Relaxed surfaces of CaCo2P2 (I4/mmm)

Miller indices refer to the conventional cell with roughly a = 3.8 Å, c = 9.5 Å. A slab's termination, or an adsorbate's site, needn't be the most stable one. Unless it was free, the lattice is the bulk crystal's, which may come from another functional.

A (103) slab (3 Ca, 6 Co and 6 P atoms), relaxed in RPBE:
15
Lattice="3.886 0 0 -1.943 7.5951 0 0 0 21.2482" pbc="T T F"
Co 1.943 1.13 7.69
P 0 6.565 7.817
P 0 1.979 7.859
Ca 1.943 4.313 8.057
Co 1.943 7.36 8.655
Co 0 6.096 9.999
P 0 3.941 10.445
Ca 1.943 1.63 10.624
P 1.943 6.915 10.804
Co 1.943 4.76 11.25
Co 0 3.496 12.593
Ca 0 6.543 13.192
P 0 1.281 13.389
P 1.943 4.291 13.432
Co 1.943 2.131 13.558

A (103) slab with O added as an adsorbate (6 Ca, 12 Co, 1 O and 12 P atoms), relaxed in RPBE with the first 16 atoms held:
31
Lattice="7.7719 0 0 -1.943 7.5951 0 0 0 21.2482" pbc="T T F"
Co 1.943 1.129 6.439
Co 5.829 1.129 6.439
P 0 1.977 6.616
P 3.886 1.977 6.616
P 0 6.563 6.566
P 3.886 6.563 6.566
Ca 1.943 4.312 6.807
Ca 5.829 4.312 6.807
Co 1.943 7.361 7.405
Co 5.829 7.361 7.405
Co 0 6.096 8.748
Co 3.886 6.096 8.748
P 0 3.943 9.196
P 3.886 3.943 9.196
Ca 1.943 1.63 9.374
Ca 5.829 1.63 9.374
P 1.942 6.908 9.552
P 5.83 6.917 9.557
Co 1.944 4.75 9.974
Co 5.828 4.767 10.002
Co 0.004 3.497 11.338
Co 3.885 3.521 11.345
P -0.003 1.284 12.1
P 3.89 1.365 12.09
P 1.935 4.254 12.111
Ca 0.055 6.559 12.076
Ca 3.827 6.557 12.09
P 5.837 4.321 12.189
Co 1.936 2.142 12.333
Co 5.838 2.158 12.291
O 1.937 5.533 13.089

A (103) slab with O added as an adsorbate (6 Ca, 12 Co, 1 O and 12 P atoms), relaxed in RPBE with the first 16 atoms held:
31
Lattice="7.7719 0 0 -1.943 7.5951 0 0 0 21.2482" pbc="T T F"
Co 1.943 1.129 6.439
Co 5.829 1.129 6.439
P 0 1.977 6.616
P 3.886 1.977 6.616
P 0 6.563 6.566
P 3.886 6.563 6.566
Ca 1.943 4.312 6.807
Ca 5.829 4.312 6.807
Co 1.943 7.361 7.405
Co 5.829 7.361 7.405
Co 0 6.096 8.748
Co 3.886 6.096 8.748
P 0 3.943 9.196
P 3.886 3.943 9.196
Ca 1.943 1.63 9.374
Ca 5.829 1.63 9.374
P 1.944 6.909 9.551
P 5.829 6.926 9.553
Co 1.947 4.759 10.006
Co 5.825 4.756 9.981
Co 3.878 3.503 11.348
Co 0.01 3.567 11.335
P 3.869 1.307 11.923
P 5.831 4.243 12.145
Ca -0.052 6.563 12.08
Ca 3.951 6.555 12.081
P 1.944 4.349 12.207
Co 5.84 2.121 12.302
Co 1.925 2.185 12.31
P 0.011 1.38 12.691
O 5.838 7.384 13.069
